Relaxed structures from a DFT study of Zr on Mo's site at the 1/2⟨111⟩ 71° mixed dislocation in Mo (Im-3m)

They can include metastable forms and reference structures, such as a clean host or a free molecule. Learned potentials proposed many of the starting structures, and made any amorphous part.

The defect in the dipole's cell (Mo608Zr), relaxed in PBEsol with the first 420 atoms held:
609
Lattice="37.2058 0 -0.4518 1.2365 31.0146 0.4354 0 0 8.1315" pbc="T T T"
Mo 36.503 13.11 -0.17
Mo 28.993 4.07 -0.117
Mo 36.82 4.25 -0.085
Mo 21.181 4.267 -0.144
Mo 25.13 6.333 -0.12
Mo 32.86 6.316 -0.112
Mo 17.371 6.608 -0.111
Mo 28.992 8.49 -0.117
Mo 36.648 8.634 -0.127
Mo 21.357 8.67 -0.1
Mo 32.789 10.741 -0.128
Mo 25.204 10.775 -0.101
Mo 28.992 12.929 -0.115
Mo 21.506 13.174 -0.055
Mo 13.905 9.036 0.001
Mo 17.725 11.089 -0.047
Mo 14.124 13.567 0.037
Mo 17.855 15.637 0.018
Mo 10.41 11.468 0.111
Mo 10.399 15.875 0.106
Mo 6.924 9.01 0.228
Mo 6.688 13.537 0.182
Mo 2.95 15.581 0.2
Mo 3.434 6.584 0.337
Mo 3.089 11.046 0.273
Mo 3.693 2.279 0.429
Mo 7.634 4.643 0.438
Mo 38.205 30.953 0.424
Mo 7.77 0.3 0.521
Mo 15.705 0.194 0.643
Mo 11.747 2.535 0.604
Mo 19.779 2.158 0.719
Mo 15.888 4.507 0.737
Mo 11.963 6.821 0.708
Mo 35.222 15.301 0.719
Mo 35.569 2.031 0.842
Mo 31.592 4.093 0.797
Mo 23.794 4.17 0.767
Mo 27.705 6.286 0.785
Mo 35.445 6.386 0.794
Mo 19.969 6.503 0.786
Mo 31.546 8.502 0.784
Mo 23.896 8.584 0.795
Mo 16.336 8.886 0.841
Mo 27.727 10.72 0.792
Mo 35.31 10.815 0.764
Mo 20.198 10.967 0.831
Mo 31.505 12.939 0.774
Mo 23.987 13.062 0.827
Mo 16.582 13.432 0.902
Mo 20.321 15.509 0.894
Mo 5.072 28.987 0.946
Mo 9.275 9.206 1.041
Mo 12.848 11.391 0.952
Mo 9.16 13.642 1.036
Mo 12.898 15.846 0.98
Mo 16.654 17.957 0.961
Mo 9.136 18.08 1.014
Mo 5.331 20.204 1.024
Mo 12.914 20.298 0.997
Mo 16.745 22.435 0.993
Mo 9.094 22.517 1.004
Mo 5.196 24.632 0.994
Mo 12.935 24.733 1.003
Mo 16.847 26.849 1.021
Mo 9.049 26.926 0.991
Mo 12.955 29.146 1.013
Mo 5.542 11.198 1.137
Mo 5.418 15.718 1.07
Mo 1.664 17.777 1.082
Mo 6.079 6.699 1.244
Mo 1.978 8.735 1.219
Mo 1.771 13.242 1.159
Mo 2.253 4.361 1.279
Mo 2.436 0.066 1.365
Mo 6.379 2.417 1.367
Mo 10.411 0.344 1.469
Mo 10.405 4.759 1.465
Mo 18.37 0.067 1.57
Mo 14.434 2.425 1.569
Mo 37.691 15.438 1.589
Mo 26.396 4.1 1.68
Mo 34.199 4.157 1.712
Mo 18.549 4.379 1.656
Mo 30.28 6.28 1.691
Mo 22.553 6.41 1.687
Mo 14.726 6.717 1.691
Mo 26.442 8.519 1.693
Mo 34.1 8.553 1.686
Mo 18.83 8.77 1.719
Mo 30.258 10.707 1.687
Mo 22.694 10.862 1.719
Mo 26.483 12.975 1.71
Mo 34.012 13.005 1.66
Mo 15.277 11.234 1.798
Mo 19.039 13.299 1.776
Mo 19.135 17.845 1.843
Mo 11.562 9.219 1.891
Mo 11.65 13.653 1.893
Mo 7.902 15.827 1.942
Mo 15.384 15.757 1.855
Mo 11.649 18.09 1.903
Mo 15.437 20.244 1.889
Mo 7.852 20.278 1.916
Mo 3.993 22.384 1.915
Mo 11.648 22.529 1.905
Mo 7.78 24.703 1.9
Mo 15.511 24.686 1.909
Mo 3.821 26.769 1.873
Mo 11.648 26.949 1.905
Mo 7.714 29.086 1.871
Mo 15.577 29.082 1.937
Mo 7.973 11.368 1.982
Mo 4.231 13.387 2.03
Mo 4.138 17.908 1.959
Mo 0.83 6.478 2.149
Mo 4.482 8.855 2.097
Mo 0.609 10.919 2.105
Mo 1.02 2.149 2.216
Mo 4.919 4.491 2.198
Mo 8.834 6.815 2.218
Mo 5.109 0.192 2.293
Mo 9.07 2.532 2.331
Mo 13.05 0.301 2.416
Mo 17.114 2.289 2.507
Mo 13.177 4.653 2.495
Mo 36.503 13.11 2.54
Mo 28.993 4.07 2.593
Mo 36.82 4.25 2.625
Mo 21.181 4.267 2.567
Mo 25.13 6.333 2.59
Mo 32.86 6.316 2.599
Mo 17.371 6.608 2.6
Mo 28.992 8.49 2.594
Mo 36.648 8.634 2.584
Mo 21.357 8.67 2.61
Mo 32.789 10.741 2.583
Mo 25.204 10.775 2.61
Mo 28.992 12.929 2.596
Mo 13.905 9.036 2.712
Mo 17.725 11.089 2.663
Mo 21.506 13.174 2.656
Mo 14.124 13.567 2.748
Mo 17.855 15.637 2.729
Mo 2.414 28.87 2.735
Mo 10.41 11.467 2.822
Mo 10.399 15.875 2.816
Mo 6.629 18.014 2.839
Mo 14.158 18.044 2.789
Mo 2.826 20.1 2.846
Mo 17.947 20.157 2.78
Mo 10.383 20.311 2.812
Mo 6.541 22.465 2.813
Mo 14.199 22.5 2.805
Mo 2.604 24.541 2.802
Mo 10.36 24.739 2.807
Mo 6.441 26.862 2.786
Mo 14.244 26.919 2.819
Mo 10.339 29.147 2.796
Mo 6.924 9.01 2.939
Mo 6.688 13.537 2.893
Mo 2.95 15.581 2.911
Mo 18.212 28.98 2.86
Mo 3.434 6.584 3.047
Mo 3.089 11.046 2.983
Mo 3.693 2.279 3.139
Mo 7.634 4.643 3.148
Mo 38.205 30.953 3.135
Mo 7.77 0.3 3.232
Mo 11.747 2.535 3.315
Mo 15.705 0.194 3.353
Mo 19.779 2.158 3.43
Mo 15.888 4.507 3.448
Mo 11.963 6.821 3.419
Mo 35.222 15.301 3.429
Mo 31.592 4.093 3.508
Mo 23.794 4.17 3.477
Mo 27.705 6.286 3.495
Mo 35.445 6.386 3.505
Mo 19.969 6.503 3.497
Mo 31.546 8.502 3.495
Mo 23.896 8.584 3.505
Mo 27.727 10.72 3.502
Mo 35.31 10.815 3.475
Mo 20.198 10.967 3.542
Mo 31.505 12.939 3.485
Mo 23.987 13.062 3.537
Mo 35.569 2.031 3.553
Mo 16.336 8.886 3.552
Mo 16.582 13.432 3.612
Mo 20.321 15.509 3.605
Mo 12.848 11.391 3.662
Mo 9.16 13.642 3.746
Mo 12.898 15.846 3.691
Mo 16.654 17.957 3.672
Mo 9.136 18.08 3.725
Mo 5.331 20.204 3.735
Mo 12.914 20.298 3.707
Mo 16.745 22.435 3.704
Mo 9.094 22.517 3.714
Mo 5.196 24.632 3.704
Mo 12.935 24.733 3.714
Mo 16.847 26.849 3.732
Mo 9.049 26.926 3.701
Mo 5.072 28.987 3.657
Mo 12.955 29.146 3.724
Mo 9.274 9.205 3.752
Mo 5.542 11.198 3.848
Mo 5.418 15.718 3.78
Mo 1.664 17.777 3.792
Mo 1.978 8.735 3.929
Mo 1.771 13.242 3.869
Mo 2.253 4.361 3.99
Mo 6.079 6.699 3.954
Mo 2.436 0.066 4.075
Mo 6.379 2.417 4.078
Mo 10.411 0.344 4.179
Mo 10.405 4.759 4.176
Mo 18.37 0.067 4.28
Mo 14.434 2.425 4.279
Mo 37.691 15.438 4.299
Mo 26.396 4.1 4.39
Mo 34.199 4.157 4.423
Mo 18.549 4.379 4.367
Mo 30.28 6.28 4.402
Mo 22.553 6.41 4.398
Mo 14.726 6.717 4.402
Mo 26.442 8.519 4.404
Mo 34.1 8.553 4.396
Mo 18.83 8.77 4.429
Mo 30.258 10.707 4.397
Mo 22.694 10.862 4.429
Mo 26.483 12.975 4.42
Mo 34.012 13.005 4.37
Mo 15.277 11.234 4.509
Mo 19.039 13.299 4.487
Mo 11.562 9.219 4.602
Mo 11.65 13.653 4.603
Mo 15.384 15.757 4.565
Mo 19.135 17.845 4.553
Mo 11.649 18.09 4.613
Mo 15.437 20.244 4.6
Mo 7.852 20.278 4.627
Mo 3.993 22.384 4.626
Mo 11.648 22.529 4.616
Mo 7.78 24.703 4.61
Mo 15.511 24.686 4.619
Mo 3.821 26.769 4.584
Mo 11.648 26.949 4.616
Mo 7.714 29.086 4.581
Mo 15.577 29.082 4.647
Mo 7.973 11.368 4.693
Mo 4.231 13.387 4.741
Mo 7.902 15.827 4.653
Mo 4.138 17.908 4.669
Mo 4.482 8.855 4.808
Mo 0.609 10.919 4.816
Mo 1.02 2.149 4.926
Mo 4.919 4.491 4.909
Mo 0.83 6.478 4.86
Mo 8.834 6.815 4.928
Mo 5.109 0.192 5.004
Mo 9.07 2.532 5.041
Mo 13.05 0.301 5.126
Mo 17.114 2.289 5.218
Mo 13.177 4.653 5.205
Mo 28.993 4.07 5.304
Mo 36.82 4.25 5.336
Mo 21.181 4.267 5.277
Mo 25.13 6.333 5.301
Mo 32.86 6.316 5.309
Mo 17.371 6.608 5.31
Mo 28.992 8.49 5.304
Mo 36.648 8.634 5.294
Mo 21.357 8.67 5.321
Mo 32.788 10.741 5.293
Mo 25.204 10.775 5.32
Mo 28.992 12.929 5.307
Mo 36.503 13.11 5.251
Mo 13.905 9.036 5.422
Mo 17.725 11.089 5.374
Mo 21.506 13.174 5.366
Mo 17.855 15.637 5.439
Mo 2.414 28.87 5.445
Mo 10.41 11.467 5.532
Mo 14.124 13.567 5.459
Mo 10.399 15.875 5.527
Mo 14.158 18.044 5.5
Mo 17.947 20.157 5.49
Mo 10.383 20.311 5.522
Mo 6.541 22.465 5.524
Mo 14.199 22.5 5.516
Mo 2.604 24.541 5.512
Mo 10.36 24.739 5.518
Mo 6.441 26.862 5.497
Mo 14.244 26.919 5.529
Mo 10.339 29.147 5.507
Mo 6.924 9.01 5.649
Mo 6.688 13.537 5.603
Mo 2.95 15.581 5.621
Mo 6.629 18.014 5.55
Mo 2.826 20.1 5.556
Mo 18.212 28.98 5.57
Mo 3.089 11.046 5.694
Mo 3.693 2.279 5.85
Mo 3.434 6.584 5.758
Mo 38.205 30.953 5.845
Mo 7.77 0.3 5.942
Mo 7.634 4.642 5.859
Mo 11.747 2.535 6.025
Mo 15.705 0.194 6.064
Mo 19.779 2.158 6.14
Mo 11.963 6.821 6.129
Mo 35.222 15.301 6.14
Mo 31.592 4.093 6.218
Mo 23.794 4.17 6.188
Mo 15.888 4.507 6.158
Mo 27.705 6.286 6.206
Mo 35.445 6.386 6.215
Mo 19.969 6.503 6.207
Mo 31.546 8.502 6.205
Mo 23.896 8.584 6.216
Mo 27.727 10.72 6.213
Mo 35.31 10.815 6.185
Mo 31.505 12.939 6.195
Mo 23.987 13.062 6.248
Mo 35.569 2.031 6.263
Mo 16.336 8.886 6.262
Mo 20.198 10.967 6.252
Mo 16.582 13.432 6.323
Mo 20.321 15.509 6.315
Mo 12.848 11.39 6.373
Mo 12.898 15.846 6.401
Mo 16.654 17.957 6.382
Mo 9.136 18.08 6.435
Mo 5.331 20.204 6.445
Mo 12.914 20.298 6.418
Mo 16.745 22.435 6.415
Mo 9.094 22.517 6.425
Mo 5.196 24.632 6.415
Mo 12.935 24.733 6.424
Mo 16.847 26.849 6.442
Mo 9.049 26.926 6.412
Mo 5.072 28.987 6.367
Mo 12.955 29.146 6.434
Mo 9.274 9.206 6.463
Mo 9.16 13.642 6.457
Mo 5.418 15.718 6.491
Mo 1.664 17.777 6.503
Mo 1.978 8.735 6.64
Mo 5.542 11.198 6.558
Mo 1.771 13.242 6.58
Mo 2.253 4.361 6.7
Mo 6.079 6.699 6.665
Mo 2.436 0.066 6.786
Mo 6.379 2.417 6.789
Mo 10.411 0.344 6.89
Mo 10.405 4.758 6.887
Mo 18.37 0.067 6.991
Mo 14.434 2.425 6.99
Mo 37.691 15.438 7.009
Mo 26.396 4.1 7.101
Mo 34.199 4.157 7.134
Mo 18.549 4.379 7.078
Mo 30.28 6.28 7.113
Mo 22.553 6.41 7.109
Mo 14.726 6.717 7.113
Mo 26.442 8.519 7.115
Mo 34.1 8.553 7.107
Mo 18.83 8.77 7.14
Mo 30.258 10.707 7.108
Mo 22.694 10.862 7.14
Mo 26.483 12.975 7.131
Mo 34.012 13.005 7.081
Mo 15.277 11.234 7.22
Mo 19.039 13.299 7.198
Mo 11.562 9.219 7.313
Mo 11.65 13.653 7.314
Mo 15.384 15.757 7.276
Mo 19.135 17.845 7.264
Mo 11.649 18.09 7.324
Mo 15.437 20.244 7.311
Mo 7.852 20.278 7.338
Mo 3.993 22.384 7.337
Mo 11.648 22.529 7.327
Mo 7.78 24.703 7.321
Mo 15.511 24.686 7.33
Mo 3.821 26.769 7.295
Mo 11.648 26.949 7.327
Mo 7.714 29.086 7.292
Mo 7.973 11.368 7.404
Mo 7.902 15.827 7.364
Mo 4.138 17.908 7.38
Mo 15.577 29.082 7.358
Mo 4.482 8.855 7.519
Mo 0.609 10.919 7.527
Mo 4.231 13.387 7.452
Mo 1.02 2.149 7.637
Mo 4.919 4.491 7.62
Mo 0.83 6.478 7.571
Mo 8.834 6.815 7.639
Mo 5.109 0.192 7.715
Mo 13.05 0.301 7.837
Mo 9.07 2.532 7.752
Mo 17.114 2.289 7.929
Mo 13.177 4.653 7.916
Mo 14.158 18.044 8.211
Mo 17.947 20.157 8.201
Mo 10.383 20.311 8.233
Mo 6.541 22.465 8.235
Mo 14.199 22.5 8.227
Mo 2.604 24.541 8.223
Mo 10.36 24.739 8.229
Mo 6.441 26.862 8.208
Mo 14.244 26.919 8.24
Mo 2.414 28.87 8.156
Mo 10.339 29.147 8.218
Mo 6.629 18.014 8.261
Mo 2.826 20.1 8.267
Mo 18.212 28.98 8.281
Mo 32.741 15.192 -0.154
Mo 25.063 1.937 -0.147
Mo 32.929 1.938 -0.08
Mo 25.253 15.255 -0.068
Mo 21.599 17.718 0.012
Mo 25.353 19.771 -0.014
Mo 21.806 22.249 0.071
Mo 25.892 24.297 0.095
Mo 22.093 26.64 0.134
Mo 26.208 28.594 0.219
Mo 22.272 30.952 0.22
Mo 30.306 26.334 0.311
Mo 30.234 30.679 0.325
Mo 34.275 28.614 0.427
Mo 34.588 24.324 0.543
Mo 35.093 19.826 0.648
Mo 31.482 17.373 0.749
Mo 31.336 21.841 0.744
Mo 27.685 1.876 0.777
Mo 27.741 15.164 0.807
Mo 27.774 19.586 0.83
Mo 24.054 17.58 0.885
Mo 24.294 22.125 0.949
Mo 20.44 20.052 0.958
Mo 1.456 22.282 1.021
Mo 20.673 24.516 1.002
Mo 1.187 26.658 0.961
Zr 28.819 24.136 1.11
Mo 24.753 26.51 1.053
Mo 20.862 28.861 1.07
Mo 24.938 30.823 1.149
Mo 28.901 28.491 1.194
Mo 32.876 30.727 1.27
Mo 33.039 26.395 1.362
Mo 36.955 28.744 1.362
Mo 37.548 19.974 1.514
Mo 33.703 22.019 1.547
Mo 37.213 24.434 1.451
Mo 22.427 2.04 1.639
Mo 33.952 17.488 1.605
Mo 30.302 1.876 1.704
Mo 30.244 15.139 1.681
Mo 26.51 17.435 1.748
Mo 30.231 19.53 1.675
Mo 22.783 15.379 1.769
Mo 22.908 19.925 1.835
Mo 26.71 21.955 1.788
Mo 19.282 22.349 1.889
Mo 23.264 24.41 1.906
Mo 19.46 26.753 1.933
Mo 27.456 26.396 2.037
Mo 23.53 28.729 1.993
Mo 27.592 30.717 2.086
Mo 31.593 28.508 2.184
Mo 35.537 30.832 2.208
Mo 31.877 24.226 2.303
Mo 35.736 26.535 2.303
Mo 36.154 22.165 2.399
Mo 36.409 17.634 2.468
Mo 32.659 19.665 2.511
Mo 25.064 1.938 2.562
Mo 32.928 1.937 2.63
Mo 32.741 15.193 2.556
Mo 25.253 15.255 2.642
Mo 28.991 17.349 2.604
Mo 29.025 21.705 2.628
Mo 21.599 17.718 2.722
Mo 25.355 19.775 2.699
Mo 21.805 22.249 2.782
Mo 25.917 24.3 2.813
Mo 18.089 24.61 2.812
Mo 22.092 26.64 2.845
Mo 26.212 28.587 2.93
Mo 22.271 30.953 2.929
Mo 30.234 30.681 3.036
Mo 30.276 26.286 3.059
Mo 34.275 28.615 3.139
Mo 34.577 24.325 3.255
Mo 35.092 19.828 3.358
Mo 31.335 21.843 3.441
Mo 27.685 1.875 3.488
Mo 27.742 15.164 3.518
Mo 31.484 17.373 3.46
Mo 27.781 19.59 3.547
Mo 24.053 17.579 3.596
Mo 20.44 20.052 3.669
Mo 24.293 22.129 3.663
Mo 1.456 22.283 3.731
Mo 20.669 24.516 3.714
Mo 1.187 26.658 3.671
Mo 24.75 26.51 3.766
Mo 20.863 28.86 3.781
Mo 28.708 24.206 3.893
Mo 28.907 28.491 3.907
Mo 24.935 30.828 3.86
Mo 32.878 30.73 3.983
Mo 33.039 26.4 4.078
Mo 36.954 28.744 4.072
Mo 37.548 19.974 4.224
Mo 37.212 24.435 4.162
Mo 33.953 17.488 4.313
Mo 33.698 22.018 4.258
Mo 30.302 1.878 4.414
Mo 22.429 2.038 4.35
Mo 30.244 15.138 4.391
Mo 30.232 19.535 4.388
Mo 22.783 15.378 4.48
Mo 26.509 17.433 4.458
Mo 22.909 19.926 4.545
Mo 26.714 21.97 4.504
Mo 19.282 22.349 4.6
Mo 23.269 24.411 4.615
Mo 19.459 26.753 4.643
Mo 27.465 26.379 4.729
Mo 23.528 28.732 4.701
Mo 27.591 30.718 4.795
Mo 31.584 28.501 4.891
Mo 35.54 30.834 4.918
Mo 31.85 24.217 5.007
Mo 35.735 26.535 5.012
Mo 36.153 22.166 5.109
Mo 36.408 17.634 5.178
Mo 32.66 19.663 5.221
Mo 25.064 1.938 5.274
Mo 32.928 1.936 5.342
Mo 32.74 15.194 5.267
Mo 28.992 17.35 5.314
Mo 29.056 21.749 5.312
Mo 25.253 15.255 5.352
Mo 21.598 17.718 5.433
Mo 25.354 19.774 5.409
Mo 21.806 22.25 5.493
Mo 25.909 24.3 5.522
Mo 18.088 24.61 5.523
Mo 22.093 26.639 5.557
Mo 26.21 28.593 5.644
Mo 22.27 30.953 5.641
Mo 30.236 30.679 5.749
Mo 30.265 26.275 5.754
Mo 34.274 28.617 5.851
Mo 34.58 24.323 5.963
Mo 35.094 19.826 6.069
Mo 27.686 1.874 6.198
Mo 27.741 15.164 6.228
Mo 31.485 17.369 6.17
Mo 27.774 19.591 6.245
Mo 31.348 21.835 6.162
Mo 24.052 17.579 6.306
Mo 20.44 20.052 6.379
Mo 24.299 22.125 6.37
Mo 1.456 22.282 6.442
Mo 28.705 24.173 6.446
Mo 20.67 24.516 6.424
Mo 1.187 26.658 6.382
Mo 24.751 26.518 6.47
Mo 20.863 28.86 6.491
Mo 28.895 28.491 6.61
Mo 24.937 30.824 6.569
Mo 32.881 30.734 6.69
Mo 33.042 26.393 6.776
Mo 36.955 28.744 6.782
Mo 37.548 19.974 6.935
Mo 37.215 24.435 6.872
Mo 33.952 17.488 7.025
Mo 33.705 22.018 6.973
Mo 30.302 1.877 7.126
Mo 22.429 2.038 7.061
Mo 30.243 15.139 7.102
Mo 30.228 19.535 7.093
Mo 22.783 15.379 7.19
Mo 26.51 17.433 7.168
Mo 26.724 21.978 7.215
Mo 22.908 19.926 7.256
Mo 19.282 22.349 7.31
Mo 23.276 24.411 7.326
Mo 27.471 26.355 7.435
Mo 19.46 26.753 7.354
Mo 23.528 28.73 7.413
Mo 27.592 30.718 7.507
Mo 31.583 28.494 7.603
Mo 35.538 30.833 7.63
Mo 31.862 24.221 7.713
Mo 35.736 26.534 7.723
Mo 36.157 22.165 7.819
Mo 36.409 17.634 7.889
Mo 32.66 19.66 7.933
Mo 28.99 17.349 8.024
Mo 29.064 21.686 7.994
Mo 18.088 24.61 8.234
